Relaxed surfaces of BiPbIO2 (Cmcm)

Miller indices refer to the conventional cell with roughly a = 5.8 Å, b = 13.8 Å, c = 5.7 Å. A slab's termination, or an adsorbate's site, needn't be the most stable one. Unless it was free, the lattice is the bulk crystal's, which may come from another functional.

A (010) slab (4 Bi, 4 I, 8 O and 4 Pb atoms), relaxed in r2SCAN:
20
Lattice="5.7321 0 0 0 5.813 0 0 0 28.0549" pbc="T T F"
I 4.299 0 7.423
Pb 1.433 0 9.324
Bi 4.299 2.906 9.538
O 0.016 1.564 10.607
O 2.85 1.564 10.607
O 0.016 4.249 10.607
O 2.85 4.249 10.607
Bi 1.433 2.906 11.701
Pb 4.299 0 11.861
I 1.433 0 13.964
I 4.299 2.906 14.091
Pb 1.433 2.906 16.194
Bi 4.299 0 16.354
O 2.882 1.343 17.448
O 5.717 1.343 17.448
O 2.882 4.47 17.448
O 5.717 4.47 17.448
Bi 1.433 0 18.517
Pb 4.299 2.906 18.731
I 1.433 2.906 20.632

A (130) slab (6 Bi, 6 I, 12 O and 6 Pb atoms), relaxed in r2SCAN:
30
Lattice="5.7321 0 0 0 11.0952 0 0 0 23.3466" pbc="T T F"
I 4.299 8.748 7.192
Bi 4.299 5.222 7.323
O 2.93 3.476 7.435
O 5.668 3.476 7.435
Pb 4.299 1.689 7.554
Pb 1.433 7.729 8.845
I 1.433 0.195 8.913
O 0.007 5.688 8.915
O 2.859 5.688 8.915
Bi 1.433 3.906 8.955
I 4.299 2.379 10.751
O 0.005 8.077 10.84
O 2.861 8.077 10.84
Bi 4.299 9.786 10.808
Pb 4.299 6.117 10.873
Pb 1.433 1.061 12.474
Bi 1.433 8.487 12.539
O 2.871 10.196 12.507
O 5.727 10.196 12.507
I 1.433 4.799 12.596
O 2.873 1.49 14.432
O 5.725 1.49 14.432
Bi 4.299 3.272 14.392
I 4.299 6.983 14.434
Pb 4.299 10.544 14.501
Pb 1.433 5.489 15.793
O 0.064 3.702 15.911
O 2.802 3.702 15.911
Bi 1.433 1.955 16.024
I 1.433 9.525 16.155
